Relaxed point defects in P2SeS3Br2Zn8 (P-4)

Each is one defect in a periodic cell, named by the atoms that it adds and removes. Nearby atoms may have rearranged, and its site needn't be the most stable one. Unless it was free, the lattice is the bulk crystal's, which may come from another functional.

Br in place of one Zn atom (Br9P8S12Se4Zn31, charge -2, atomic moments summing to 0.6 μB), loosely relaxed in r2SCAN:
64
Lattice="-11.202 0 0 0 -11.202 0 -5.601 -5.601 11.0654" pbc="T T T"
Se -8.392 -2.867 0.036
Se -2.804 -2.841 0.042
P -11.123 -5.712 0.103
P -5.589 -5.619 0.085
Zn -9.727 -10.059 1.239
Zn -4.129 -10.085 1.214
Zn -7.069 -1.182 1.171
Zn -7.065 -6.851 1.321
Zn -1.444 -6.883 1.286
Zn -9.653 -4.497 1.335
Zn -1.51 -1.162 1.251
Zn -4.097 -4.44 1.365
Br -5.607 -8.572 2.639
Br -5.562 -2.557 2.632
S -8.446 -11.313 2.698
S -2.801 -11.192 2.788
Br -11.245 -8.487 2.782
S -2.69 -5.65 2.763
Br -11.191 -2.823 2.77
S -8.374 -5.671 2.878
Zn -7.263 -10.046 4.234
Zn -9.642 -12.524 4.305
Zn -12.811 -4.308 4.35
Zn -4.005 -12.475 4.353
Zn -12.833 -9.915 4.355
Zn -9.676 -6.92 4.381
Zn -7.172 -4.365 4.409
Zn -4.033 -6.747 4.472
S -5.028 -4.724 4.931
P -8.68 -8.682 5.371
S -11.203 -11.206 5.494
S -5.643 -11.191 5.511
P -8.429 -2.819 5.535
P -13.831 -13.857 5.563
P -2.838 -8.388 5.552
S -11.221 -5.611 5.576
Br -6.383 -7.325 5.688
Zn -4.646 -9.312 6.645
Zn -6.899 -12.788 6.712
Zn -12.372 -12.702 6.802
Zn -10.014 -9.7 6.838
Zn -12.506 -7.216 6.767
Zn -9.882 -4.056 6.811
Zn -4.17 -3.795 6.8
Br -8.427 -5.629 8.236
S -11.16 -13.982 8.304
S -5.607 -13.973 8.278
Br -13.941 -11.235 8.298
Br -8.422 -11.243 8.319
S -11.237 -8.436 8.324
Br -14.035 -5.593 8.264
S -5.67 -8.522 8.497
Zn -6.802 -15.401 9.712
Zn -12.378 -15.323 9.755
Zn -15.579 -12.684 9.778
Zn -12.39 -9.789 9.842
Zn -9.959 -7.102 9.762
Zn -10.01 -12.696 9.868
Zn -15.703 -7.231 9.886
Zn -6.692 -9.794 9.994
Se -8.371 -14.058 11.044
P -11.196 -5.623 10.965
P -5.61 -5.616 11.045
Se -13.994 -14.036 11.06

S in place of one Br atom (Br7P8S13Se4Zn32, charge -1), relaxed in r2SCAN:
64
Lattice="-11.202 0 0 0 -11.202 0 -5.601 -5.601 11.0654" pbc="T T T"
P -11.181 -11.18 0.027
Se -8.422 -8.42 0.014
Se -2.779 -8.389 0.012
P -0.019 -5.626 0.025
Zn -4.089 -10.044 1.239
Zn -7.11 -6.77 1.247
Zn -9.694 -4.46 1.247
Zn -1.506 -1.144 1.249
Zn -4.074 -4.473 1.263
Zn -7.126 -1.125 1.266
Zn -1.305 -6.934 1.44
Zn -9.921 -9.855 1.451
S -8.437 -11.172 2.792
S -2.777 -11.164 2.796
S -11.208 -8.39 2.786
Br -5.594 -8.398 2.78
S -8.425 -5.638 2.798
S -2.77 -5.624 2.797
Br -11.199 -2.797 2.783
Br -5.594 -2.792 2.778
Zn -12.627 -9.713 4.145
Zn -9.775 -7.092 4.152
Zn -9.623 -12.461 4.34
Zn -3.982 -12.45 4.321
Zn -7.203 -9.926 4.337
Zn -3.994 -6.872 4.349
Zn -12.782 -4.334 4.337
Zn -7.212 -4.344 4.311
P -13.992 -13.992 5.518
S -11.216 -11.175 5.507
S -5.597 -11.204 5.527
P -8.413 -8.384 5.508
P -2.787 -8.424 5.507
S -11.194 -5.631 5.504
S -5.604 -5.594 5.528
P -8.409 -2.807 5.512
Zn -12.474 -12.759 6.712
Zn -6.89 -12.791 6.718
Zn -9.91 -9.623 6.71
Zn -4.302 -9.616 6.727
Zn -12.494 -7.184 6.707
Zn -6.897 -7.186 6.718
Zn -9.93 -4.039 6.703
Zn -4.308 -4.004 6.723
S -11.2 -8.399 8.248
S -11.198 -14 8.251
S -5.602 -14 8.255
Br -13.995 -11.197 8.272
Br -8.396 -11.204 8.265
S -5.601 -8.397 8.264
Br -14.003 -5.595 8.264
Br -8.404 -5.596 8.267
Zn -12.371 -15.29 9.809
Zn -6.762 -15.308 9.821
Zn -15.636 -12.697 9.82
Zn -10.025 -12.711 9.814
Zn -12.351 -9.694 9.801
Zn -6.752 -9.718 9.819
Zn -15.642 -7.081 9.821
Zn -10.043 -7.103 9.797
P -11.199 -11.205 11.061
Se -13.996 -8.398 11.061
Se -8.402 -8.405 11.058
P -11.207 -5.6 11.055

S in place of one Zn atom (Br8P8S13Se4Zn31, charge +2), relaxed in r2SCAN:
64
Lattice="-11.202 0 0 0 -11.202 0 -5.601 -5.601 11.0654" pbc="T T T"
Se -2.757 -8.418 0.048
P -0.024 -5.61 0.047
Se -2.74 -2.749 0.018
S -9.777 -10.038 1.167
Zn -4.148 -4.405 1.245
Zn -7.033 -1.265 1.178
Zn -4.088 -10.052 1.277
Zn -9.683 -4.481 1.264
Zn -7.046 -6.779 1.364
Zn -1.519 -6.735 1.355
Zn -1.417 -1.193 1.375
S -8.456 -11.328 2.695
S -2.749 -11.177 2.802
Br -5.617 -8.433 2.776
S -8.41 -5.625 2.817
S -2.877 -5.55 2.808
Br -11.187 -2.806 2.789
Br -5.605 -2.789 2.772
Br -11.436 -8.145 3.034
Zn -4.006 -12.478 4.311
Zn -7.222 -9.905 4.294
Zn -7.181 -4.319 4.309
Zn -9.743 -12.476 4.357
Zn -12.819 -9.873 4.383
Zn -9.674 -6.868 4.365
Zn -4.02 -6.871 4.35
Zn -12.823 -4.346 4.357
P -8.383 -13.952 5.481
P -2.804 -13.987 5.523
S -5.628 -11.196 5.479
P -8.42 -8.4 5.511
S -5.63 -5.601 5.521
S -11.233 -11.181 5.562
P -2.849 -8.391 5.588
S -11.206 -5.559 5.581
Zn -12.517 -12.774 6.749
Zn -6.903 -12.729 6.715
Zn -9.896 -9.622 6.746
Zn -4.373 -9.618 6.735
Zn -12.458 -7.209 6.72
Zn -6.9 -7.187 6.714
Zn -9.934 -3.957 6.7
Zn -4.332 -4.022 6.668
S -5.602 -14.001 8.222
Br -13.999 -5.596 8.244
S -11.197 -13.982 8.267
Br -14.042 -11.238 8.303
Br -8.388 -11.205 8.29
S -11.176 -8.406 8.27
S -5.633 -8.388 8.277
Br -8.304 -5.534 8.311
Zn -12.279 -15.43 9.694
Zn -15.463 -7.172 9.658
Zn -6.755 -15.221 9.787
Zn -15.749 -12.652 9.752
Zn -9.979 -12.724 9.81
Zn -12.34 -9.75 9.761
Zn -6.753 -9.71 9.826
Zn -9.988 -7.105 9.785
Se -14.034 -14.157 11.016
P -11.216 -11.256 11.046
Se -13.983 -8.462 11.041
P -16.613 -5.626 11.027
P -11.157 -5.624 11.064

S in place of one Zn atom (Br8P8S13Se4Zn31, charge +1, atomic moments summing to 0.7 μB), relaxed in r2SCAN:
64
Lattice="-11.202 0 0 0 -11.202 0 -5.601 -5.601 11.0654" pbc="T T T"
Se -2.773 -8.401 0.038
P -0.033 -5.601 0.039
Se -8.383 -2.812 0.005
Se -2.751 -2.741 0.029
P -5.597 -0.019 0.032
S -9.771 -9.983 0.956
Zn -4.096 -10.046 1.274
Zn -7.063 -6.791 1.33
Zn -9.692 -4.455 1.252
Zn -4.144 -4.404 1.279
Zn -7.082 -1.194 1.293
Zn -1.393 -1.124 1.312
Zn -1.494 -6.757 1.364
S -2.742 -11.171 2.793
Br -5.626 -8.426 2.771
S -8.418 -5.631 2.798
S -2.854 -5.565 2.815
Br -11.194 -2.773 2.766
Br -5.576 -2.819 2.801
S -8.329 -11.39 2.927
Br -11.396 -8.189 3.011
Zn -3.978 -12.482 4.311
Zn -9.667 -6.891 4.348
Zn -4.024 -6.894 4.337
Zn -12.798 -4.332 4.344
Zn -7.187 -4.336 4.309
Zn -9.687 -12.516 4.401
Zn -7.214 -9.957 4.356
Zn -12.793 -9.878 4.372
P -13.986 -13.992 5.533
S -5.583 -11.218 5.518
P -8.403 -8.396 5.521
S -5.615 -5.609 5.523
P -8.391 -2.824 5.536
S -11.216 -11.189 5.565
P -2.85 -8.409 5.579
S -11.206 -5.576 5.568
Zn -12.489 -12.774 6.749
Zn -6.899 -12.755 6.701
Zn -9.897 -9.611 6.743
Zn -12.474 -7.207 6.714
Zn -6.89 -7.185 6.719
Zn -9.932 -4.011 6.737
Zn -4.33 -4.016 6.676
Zn -4.36 -9.633 6.752
S -5.619 -13.999 8.216
Br -13.991 -5.61 8.228
S -11.185 -13.987 8.272
Br -14.02 -11.214 8.297
Br -8.398 -11.204 8.285
S -11.185 -8.398 8.272
S -5.635 -8.407 8.273
Br -8.377 -5.586 8.301
Zn -12.288 -15.411 9.709
Zn -6.831 -15.24 9.732
Zn -15.755 -12.62 9.72
Zn -15.508 -7.167 9.678
Zn -9.993 -12.703 9.811
Zn -12.351 -9.71 9.792
Zn -6.778 -9.704 9.83
Zn -10.028 -7.104 9.824
Se -14.053 -14.079 10.879
P -16.685 -5.574 10.895
P -11.215 -11.231 11.055

Se in place of one Br atom (Br7P8S12Se5Zn32, charge -1), relaxed in r2SCAN:
64
Lattice="-11.202 0 0 0 -11.202 0 -5.601 -5.601 11.0654" pbc="T T T"
P -11.178 -11.194 0.014
Se -2.793 -8.391 0.001
P -0.024 -5.605 0.011
Zn -4.095 -10.048 1.24
Zn -7.112 -6.768 1.246
Zn -9.7 -4.456 1.251
Zn -4.094 -4.455 1.264
Zn -7.112 -1.148 1.264
Zn -1.504 -1.145 1.251
Zn -9.848 -9.907 1.396
Zn -1.348 -6.897 1.396
S -8.413 -11.192 2.795
S -2.796 -11.187 2.797
Se -11.199 -8.404 2.78
Br -5.595 -8.395 2.776
S -8.406 -5.614 2.799
S -2.786 -5.609 2.791
Br -11.206 -2.799 2.787
Br -5.597 -2.793 2.784
Zn -12.665 -9.778 4.191
Zn -9.736 -7.028 4.194
Zn -9.623 -12.466 4.339
Zn -3.999 -12.463 4.332
Zn -7.205 -9.917 4.334
Zn -3.991 -6.874 4.344
Zn -12.785 -4.332 4.339
Zn -7.2 -4.332 4.322
P -13.995 -13.994 5.525
S -11.211 -11.195 5.527
S -5.605 -11.205 5.528
P -8.404 -8.375 5.519
P -2.799 -8.429 5.515
S -11.197 -5.614 5.524
S -5.599 -5.594 5.529
P -8.403 -2.799 5.52
Zn -12.483 -12.765 6.727
Zn -6.889 -12.785 6.729
Zn -9.91 -9.619 6.708
Zn -4.313 -9.62 6.724
Zn -12.498 -7.186 6.703
Zn -6.886 -7.179 6.725
Zn -9.92 -4.032 6.711
Zn -4.307 -4.009 6.729
S -11.193 -14 8.247
S -11.201 -8.396 8.244
S -5.6 -14.003 8.26
Br -14.001 -11.194 8.274
Br -8.398 -11.2 8.268
S -5.597 -8.397 8.258
Br -14.004 -5.596 8.27
Br -8.404 -5.597 8.269
Zn -12.362 -15.29 9.798
Zn -6.761 -15.31 9.824
Zn -15.643 -12.694 9.823
Zn -10.032 -12.707 9.806
Zn -12.351 -9.695 9.793
Zn -6.753 -9.698 9.809
Zn -15.64 -7.095 9.812
Zn -10.043 -7.103 9.792
P -11.21 -5.604 11.05
Se -14.009 -14.017 11.056
P -11.202 -11.202 11.057
Se -13.994 -8.404 11.056
Se -8.405 -8.402 11.058

Se in place of one Zn atom (Br8P8S12Se5Zn31, charge +2), relaxed in r2SCAN:
64
Lattice="-11.202 0 0 0 -11.202 0 -5.601 -5.601 11.0654" pbc="T T T"
Se -2.769 -8.418 0.032
P -0.019 -5.61 0.036
Se -2.75 -2.756 0.011
Zn -4.145 -4.402 1.244
Zn -7.01 -1.291 1.183
Zn -4.089 -10.052 1.277
Se -9.768 -9.973 1.273
Zn -1.543 -6.721 1.317
Zn -9.689 -4.478 1.266
Zn -7.037 -6.766 1.359
Zn -1.432 -1.208 1.367
S -8.413 -11.366 2.737
S -2.759 -11.191 2.804
Br -5.616 -8.436 2.776
S -8.414 -5.628 2.814
S -2.878 -5.55 2.804
Br -11.188 -2.806 2.789
Br -5.598 -2.797 2.78
Br -11.497 -8.112 3.059
Zn -4.01 -12.487 4.322
Zn -7.196 -9.912 4.317
Zn -4.023 -6.874 4.345
Zn -7.182 -4.327 4.308
Zn -9.744 -12.513 4.383
Zn -12.841 -9.898 4.397
Zn -9.673 -6.865 4.369
Zn -12.822 -4.345 4.352
P -8.375 -13.972 5.493
P -2.803 -13.995 5.526
S -5.618 -11.203 5.497
P -8.42 -8.404 5.501
S -5.628 -5.604 5.52
S -11.23 -11.184 5.554
P -2.853 -8.391 5.588
S -11.207 -5.557 5.58
Zn -12.514 -12.777 6.741
Zn -6.899 -12.743 6.725
Zn -9.896 -9.622 6.74
Zn -4.374 -9.613 6.743
Zn -12.462 -7.205 6.718
Zn -6.902 -7.189 6.708
Zn -9.929 -3.964 6.706
Zn -4.334 -4.024 6.673
S -5.598 -14.004 8.228
S -11.191 -13.976 8.257
Br -14.029 -11.222 8.285
Br -8.385 -11.199 8.282
S -11.175 -8.401 8.261
S -5.638 -8.384 8.276
Br -14.001 -5.595 8.253
Br -8.321 -5.544 8.297
Zn -12.263 -15.428 9.68
Zn -15.728 -12.632 9.727
Zn -15.472 -7.17 9.665
Zn -6.766 -15.235 9.778
Zn -9.984 -12.713 9.799
Zn -12.335 -9.741 9.756
Zn -6.753 -9.707 9.826
Zn -9.99 -7.102 9.779
Se -13.968 -14.076 10.966
P -11.208 -11.243 11.042
Se -13.984 -8.461 11.04
P -16.673 -5.649 11.009
P -11.159 -5.624 11.063

Se in place of one Zn atom (Br8P8S12Se5Zn31, charge +1, atomic moments summing to 0.7 μB), relaxed in r2SCAN:
64
Lattice="-11.202 0 0 0 -11.202 0 -5.601 -5.601 11.0654" pbc="T T T"
Se -2.775 -8.411 0.033
P -0.037 -5.592 0.025
Se -2.765 -2.736 0.014
P -5.603 -0.003 0.006
Se -9.616 -10.06 1.136
Zn -9.694 -4.46 1.248
Zn -7.046 -1.25 1.243
Zn -4.103 -10.051 1.269
Zn -7.067 -6.758 1.297
Zn -1.523 -6.734 1.332
Zn -4.123 -4.39 1.254
Zn -1.439 -1.166 1.355
S -2.776 -11.182 2.812
Br -5.64 -8.427 2.765
S -8.419 -5.623 2.797
S -2.866 -5.556 2.811
Br -11.206 -2.802 2.788
Br -5.577 -2.818 2.791
S -8.345 -11.454 2.895
Br -11.439 -8.156 3.002
Zn -4.003 -12.491 4.335
Zn -7.212 -9.953 4.334
Zn -9.677 -6.88 4.345
Zn -4.037 -6.88 4.335
Zn -7.188 -4.337 4.307
Zn -9.718 -12.56 4.426
Zn -12.814 -9.877 4.371
Zn -12.813 -4.337 4.354
P -13.999 -13.998 5.548
S -5.606 -11.217 5.517
P -8.413 -8.402 5.496
S -5.624 -5.606 5.529
P -8.379 -2.828 5.539
S -11.225 -11.189 5.55
P -2.857 -8.392 5.57
S -11.211 -5.571 5.575
Zn -6.897 -12.768 6.723
Zn -9.901 -9.613 6.728
Zn -4.37 -9.617 6.732
Zn -12.492 -7.192 6.721
Zn -6.904 -7.193 6.711
Zn -9.909 -4.02 6.737
Zn -4.333 -4.023 6.702
Zn -12.499 -12.772 6.752
S -11.16 -13.977 8.245
S -5.611 -14.004 8.242
Br -14.023 -11.182 8.258
Br -8.393 -11.199 8.271
S -11.185 -8.39 8.254
S -5.639 -8.405 8.262
Br -14.007 -5.598 8.265
Br -8.344 -5.588 8.313
Zn -12.286 -15.359 9.705
Zn -15.727 -12.605 9.717
Zn -15.524 -7.173 9.689
Zn -6.766 -15.252 9.8
Zn -9.988 -12.702 9.803
Zn -12.335 -9.729 9.761
Zn -6.778 -9.693 9.823
Zn -10.029 -7.085 9.798
Se -13.954 -13.934 10.843
P -11.188 -11.215 11.049
Se -13.978 -8.441 11.042
P -16.717 -5.659 10.983

P in place of one Br atom (Br7P9S12Se4Zn32, charge -2), relaxed in r2SCAN:
64
Lattice="-11.202 0 0 0 -11.202 0 -5.601 -5.601 11.0654" pbc="T T T"
P -11.159 -11.194 0.019
Se -8.411 -8.428 -0.001
Se -2.789 -8.377 -0.001
P -0.046 -5.613 0.024
Zn -4.082 -10.034 1.235
Zn -7.115 -6.775 1.244
Zn -9.688 -4.487 1.242
Zn -4.08 -4.469 1.271
Zn -7.119 -1.125 1.273
Zn -1.508 -1.111 1.252
Zn -9.978 -9.821 1.495
Zn -1.245 -6.976 1.497
S -8.426 -11.186 2.789
S -2.803 -11.171 2.802
P -11.201 -8.392 2.794
Br -5.6 -8.402 2.78
S -8.401 -5.628 2.8
S -2.78 -5.61 2.793
Br -11.199 -2.799 2.785
Br -5.596 -2.792 2.782
Zn -12.596 -9.652 4.095
Zn -9.804 -7.145 4.099
Zn -9.618 -12.455 4.342
Zn -3.982 -12.453 4.325
Zn -7.228 -9.928 4.341
Zn -3.982 -6.874 4.341
Zn -12.783 -4.343 4.344
Zn -7.212 -4.344 4.313
P -13.99 -13.992 5.527
S -11.216 -11.191 5.517
S -5.608 -11.214 5.528
P -8.393 -8.354 5.509
P -2.807 -8.443 5.507
S -11.188 -5.614 5.517
S -5.595 -5.586 5.53
P -8.407 -2.808 5.519
Zn -12.467 -12.757 6.714
Zn -6.891 -12.798 6.729
Zn -9.906 -9.613 6.664
Zn -4.323 -9.618 6.721
Zn -12.493 -7.19 6.664
Zn -6.877 -7.179 6.723
Zn -9.933 -4.039 6.706
Zn -4.307 -4 6.734
S -11.195 -14 8.25
S -11.2 -8.403 8.229
S -5.604 -14.004 8.271
Br -14.001 -11.194 8.274
Br -8.396 -11.199 8.262
S -5.599 -8.399 8.264
Br -14.004 -5.599 8.263
Br -8.409 -5.602 8.272
Zn -12.367 -15.287 9.805
Zn -6.768 -15.318 9.846
Zn -15.642 -12.694 9.849
Zn -10.027 -12.714 9.812
Zn -12.347 -9.696 9.79
Zn -6.753 -9.701 9.82
Zn -15.639 -7.099 9.82
Zn -10.053 -7.108 9.787
P -11.198 -11.203 11.059
Se -13.986 -8.405 11.064
Se -8.408 -8.394 11.063
P -11.204 -5.599 11.052

P in place of one Br atom (Br7P9S12Se4Zn32, charge -1, atomic moments summing to 0.6 μB), relaxed in r2SCAN:
64
Lattice="-11.202 0 0 0 -11.202 0 -5.601 -5.601 11.0654" pbc="T T T"
P -11.189 -11.174 0.048
P -0.041 -5.617 0.03
Se -8.394 -2.798 0.003
Se -8.439 -8.426 0.054
Zn -4.092 -10.03 1.229
Zn -4.094 -4.457 1.242
Zn -7.104 -6.765 1.25
Zn -9.698 -4.47 1.252
Zn -1.513 -1.16 1.253
Zn -7.107 -1.147 1.28
Zn -9.925 -9.89 1.535
Zn -1.32 -6.936 1.486
S -8.412 -11.198 2.81
S -2.823 -11.206 2.791
P -11.251 -8.359 2.799
Br -5.584 -8.394 2.784
S -8.396 -5.613 2.799
S -2.794 -5.58 2.784
Br -11.198 -2.795 2.791
Br -5.601 -2.8 2.778
Zn -12.621 -9.785 4.071
Zn -9.767 -7.104 4.085
Zn -4.009 -12.489 4.327
Zn -7.207 -9.915 4.349
Zn -3.992 -6.852 4.326
Zn -12.782 -4.331 4.341
Zn -7.205 -4.338 4.326
Zn -9.613 -12.476 4.353
P -13.994 -13.997 5.531
S -11.215 -11.194 5.511
S -5.595 -11.203 5.53
P -13.957 -8.411 5.46
P -8.403 -8.357 5.507
S -11.178 -5.608 5.497
S -5.592 -5.592 5.53
P -8.395 -2.806 5.541
Zn -12.476 -12.764 6.72
Zn -6.883 -12.784 6.746
Zn -9.911 -9.61 6.677
Zn -4.267 -9.638 6.695
Zn -12.466 -7.167 6.674
Zn -6.88 -7.179 6.725
Zn -9.93 -4.038 6.712
Zn -4.311 -4.005 6.733
S -11.205 -8.395 8.232
S -5.547 -8.38 8.249
S -11.219 -14.012 8.258
S -5.599 -14.008 8.272
Br -14.006 -11.196 8.276
Br -8.395 -11.186 8.255
Br -14.001 -5.613 8.261
Br -8.4 -5.601 8.273
Zn -12.39 -15.292 9.824
Zn -6.78 -15.306 9.835
Zn -15.649 -12.704 9.849
Zn -10.033 -12.709 9.79
Zn -12.354 -9.687 9.788
Zn -6.739 -9.702 9.795
Zn -15.622 -7.068 9.834
Zn -10.05 -7.095 9.783
P -11.206 -11.204 11.041
Se -8.403 -8.401 11.036
Se -8.401 -13.975 11.063
P -11.213 -5.602 11.057

P in place of one Zn atom (Br8P9S12Se4Zn31, charge +3), loosely relaxed in r2SCAN:
64
Lattice="-11.202 0 0 0 -11.202 0 -5.601 -5.601 11.0654" pbc="T T T"
P -11.118 -11.168 0.021
Se -2.811 -8.422 0.006
P -11.202 -5.601 0.015
Se -2.752 -2.773 0.001
P -5.564 -0.011 0.009
Se -8.506 -8.568 0.076
Zn -1.644 -6.651 1.144
Zn -7.053 -1.262 1.135
P -9.76 -10.045 1.229
Zn -4.133 -4.419 1.241
Zn -4.094 -10.051 1.285
Zn -9.714 -4.461 1.29
Zn -7.021 -6.738 1.411
Zn -1.462 -1.222 1.357
S -8.609 -11.123 2.566
Br -11.041 -8.683 2.593
S -2.788 -11.214 2.798
Br -5.599 -8.414 2.79
S -8.402 -5.586 2.827
S -2.827 -5.588 2.794
Br -11.207 -2.803 2.772
Br -5.64 -2.755 2.764
Zn -4.036 -12.514 4.303
Zn -4.022 -6.861 4.344
Zn -12.804 -4.333 4.337
Zn -7.159 -4.268 4.327
Zn -9.785 -12.52 4.359
Zn -12.88 -10.028 4.438
Zn -7.012 -9.738 4.473
Zn -9.51 -6.753 4.47
P -8.398 -13.932 5.484
S -5.575 -11.186 5.529
P -13.981 -8.376 5.519
S -11.195 -5.584 5.537
S -5.628 -5.605 5.514
P -2.812 -2.804 5.513
S -11.235 -11.206 5.585
P -8.438 -8.399 5.583
Zn -6.924 -12.713 6.738
Zn -12.43 -7.213 6.72
Zn -9.927 -3.951 6.704
Zn -4.34 -4.023 6.672
Zn -12.541 -12.799 6.762
Zn -9.922 -9.647 6.795
Zn -4.28 -9.59 6.767
Zn -6.896 -7.158 6.764
S -5.617 -14.01 8.217
S -11.24 -14.011 8.272
Br -14.033 -11.242 8.308
Br -8.402 -11.195 8.297
S -11.195 -8.402 8.29
S -5.579 -8.344 8.291
Br -13.998 -5.6 8.252
Br -8.336 -5.551 8.305
Zn -12.318 -15.453 9.704
Zn -15.753 -12.672 9.73
Zn -15.476 -7.094 9.737
Zn -6.786 -15.231 9.769
Zn -10.047 -12.728 9.789
Zn -12.36 -9.748 9.776
Zn -6.73 -9.686 9.802
Zn -9.997 -7.098 9.794
P -11.224 -11.249 11.057
Se -14.007 -8.461 11.054

P in place of one Zn atom (Br8P9S12Se4Zn31, charge +1), relaxed in r2SCAN:
64
Lattice="-11.202 0 0 0 -11.202 0 -5.601 -5.601 11.0654" pbc="T T T"
Se -2.752 -8.41 0.03
P -11.215 -5.624 0.033
Se -2.74 -2.765 0.023
P -10.986 -0.02 0.024
Zn -7.031 -1.264 1.116
Zn -4.071 -10.057 1.247
Zn -7.083 -6.816 1.309
Zn -1.542 -6.709 1.336
Zn -9.682 -4.485 1.26
Zn -4.165 -4.385 1.251
Zn -1.393 -1.162 1.323
P -9.784 -9.965 1.37
S -8.439 -11.253 2.58
S -2.751 -11.184 2.789
Br -5.595 -8.434 2.763
S -8.406 -5.638 2.808
S -2.89 -5.527 2.812
Br -11.186 -2.822 2.773
Br -5.625 -2.77 2.769
Br -11.55 -8.038 3.113
Zn -9.697 -12.488 4.296
Zn -4.014 -12.472 4.298
Zn -7.217 -9.892 4.263
Zn -7.193 -4.324 4.313
Zn -12.842 -9.884 4.385
Zn -9.683 -6.861 4.364
Zn -4.012 -6.868 4.355
Zn -12.811 -4.334 4.36
P -8.394 -13.959 5.474
P -2.81 -13.979 5.52
S -11.212 -11.184 5.511
S -5.648 -11.205 5.467
P -8.421 -8.401 5.495
S -5.625 -5.597 5.527
P -2.874 -8.407 5.605
S -11.202 -5.544 5.606
Zn -12.494 -12.772 6.724
Zn -6.893 -12.774 6.725
Zn -9.903 -9.626 6.725
Zn -4.41 -9.629 6.744
Zn -12.477 -7.205 6.721
Zn -6.903 -7.19 6.716
Zn -4.333 -4.007 6.693
Zn -9.905 -3.947 6.725
Br -13.998 -5.605 8.246
S -11.197 -13.969 8.266
S -5.604 -14.017 8.257
Br -14.041 -11.253 8.286
Br -8.391 -11.206 8.272
S -11.176 -8.413 8.257
S -5.639 -8.385 8.288
Br -8.309 -5.566 8.304
Zn -12.298 -15.401 9.707
Zn -12.329 -9.78 9.743
Zn -15.51 -7.152 9.72
Zn -15.694 -12.719 9.815
Zn -9.985 -12.718 9.815
Zn -6.754 -9.721 9.827
Zn -9.961 -7.112 9.765
Zn -6.696 -15.283 9.869
Se -13.97 -8.488 11.013
P -11.138 -5.625 11.024
Se -14.011 -14.188 11.063
P -11.21 -11.256 11.062

P in place of one Zn atom (Br8P9S12Se4Zn31, charge +2, atomic moments summing to 0.6 μB), loosely relaxed in r2SCAN:
64
Lattice="-11.202 0 0 0 -11.202 0 -5.601 -5.601 11.0654" pbc="T T T"
P -11.058 -11.205 0.02
Se -8.441 -8.57 0.03
Se -2.77 -8.413 0.024
P -11.216 -5.615 0.035
Se -2.746 -2.768 0.02
Zn -7.025 -1.271 1.125
P -9.7 -10.052 1.222
Zn -4.139 -4.412 1.245
Zn -4.066 -10.054 1.261
Zn -1.537 -6.731 1.311
Zn -9.693 -4.492 1.282
Zn -7.044 -6.773 1.368
Zn -1.426 -1.202 1.36
S -8.51 -11.183 2.575
S -2.757 -11.185 2.799
Br -5.598 -8.429 2.774
S -8.412 -5.633 2.826
S -2.86 -5.561 2.808
Br -11.188 -2.812 2.777
Br -5.635 -2.766 2.763
Br -11.369 -8.234 2.928
Zn -9.742 -12.503 4.34
Zn -4.02 -12.481 4.299
Zn -7.138 -9.828 4.347
Zn -7.19 -4.314 4.322
Zn -12.827 -9.886 4.374
Zn -9.678 -6.87 4.364
Zn -4.013 -6.864 4.359
Zn -12.82 -4.339 4.355
P -8.398 -13.953 5.479
P -2.812 -13.984 5.515
S -11.228 -11.181 5.537
S -5.618 -11.191 5.491
P -8.436 -8.394 5.53
S -5.626 -5.595 5.521
P -2.842 -8.392 5.584
S -11.21 -5.563 5.574
Zn -12.517 -12.772 6.733
Zn -6.91 -12.743 6.722
Zn -12.455 -7.209 6.722
Zn -6.907 -7.165 6.724
Zn -9.928 -3.952 6.707
Zn -4.344 -3.999 6.674
Zn -9.9 -9.648 6.754
Zn -4.365 -9.605 6.764
S -5.614 -14.007 8.235
S -11.22 -13.983 8.268
Br -14.039 -11.244 8.301
Br -8.393 -11.206 8.288
S -11.176 -8.411 8.271
S -5.631 -8.356 8.296
Br -14.013 -5.602 8.252
Br -8.327 -5.558 8.304
Zn -12.293 -15.441 9.687
Zn -15.479 -7.149 9.723
Zn -6.743 -15.253 9.818
Zn -15.729 -12.683 9.769
Zn -10.002 -12.723 9.804
Zn -12.334 -9.761 9.759
Zn -6.75 -9.71 9.824
Zn -9.973 -7.108 9.776
Se -13.986 -8.479 11.047
P -11.144 -5.617 11.049
P -11.213 -11.254 11.058

Zn in place of one Br atom (Br7P8S12Se4Zn33, charge +3), relaxed in r2SCAN:
64
Lattice="-11.202 0 0 0 -11.202 0 -5.601 -5.601 11.0654" pbc="T T T"
P -11.182 -11.196 0.014
P -5.614 -11.204 0.01
Se -8.392 -8.38 -0.001
Se -8.388 -2.786 0.044
Se -2.766 -8.365 0.06
P -5.612 -5.561 0.065
Zn -9.448 -10.174 1.134
Zn -1.634 -6.459 1.156
Zn -1.459 -9.975 1.265
Zn -7.102 -6.757 1.297
Zn -9.687 -4.423 1.3
Zn -4.141 -4.366 1.322
Zn -1.385 -1.464 1.266
Zn -7.061 -1.183 1.307
Zn -4.298 -9.983 1.36
S -8.376 -11.207 2.836
S -2.706 -11.193 2.79
Br -5.6 -8.372 2.821
S -8.381 -5.572 2.825
S -2.824 -5.539 2.844
Br -11.156 -2.801 2.815
Br -5.565 -2.738 2.815
Zn -7.182 -9.873 4.34
Zn -4.025 -6.87 4.345
Zn -7.138 -4.289 4.342
Zn -9.598 -12.477 4.371
Zn -12.766 -4.286 4.351
Zn -4.134 -12.536 4.481
Zn -9.488 -6.689 4.508
Zn -12.883 -10.087 4.62
P -8.369 -13.991 5.536
P -13.969 -8.354 5.537
P -8.422 -8.387 5.541
S -5.578 -5.584 5.54
P -13.958 -13.97 5.56
S -11.157 -11.211 5.6
S -5.608 -11.134 5.567
S -11.205 -5.562 5.569
Zn -6.895 -12.746 6.738
Zn -6.876 -7.158 6.712
Zn -9.897 -3.969 6.735
Zn -4.287 -4.012 6.725
Zn -12.487 -12.756 6.809
Zn -9.917 -9.574 6.786
Zn -4.279 -9.577 6.766
Zn -12.447 -7.171 6.766
S -5.571 -13.969 8.234
S -11.181 -13.998 8.287
Br -13.991 -11.167 8.302
Br -8.391 -11.199 8.293
S -11.193 -8.373 8.301
S -5.598 -8.349 8.269
Br -14.015 -5.583 8.303
Br -8.386 -5.578 8.291
Zn -6.741 -15.345 9.601
Zn -10.153 -12.526 9.688
Zn -15.491 -7.147 9.719
Zn -12.344 -15.288 9.817
Zn -15.632 -12.7 9.785
Zn -12.358 -9.685 9.817
Zn -6.72 -9.71 9.774
Zn -10.022 -7.07 9.821
Se -8.4 -8.442 11.023
P -16.744 -11.183 11.059
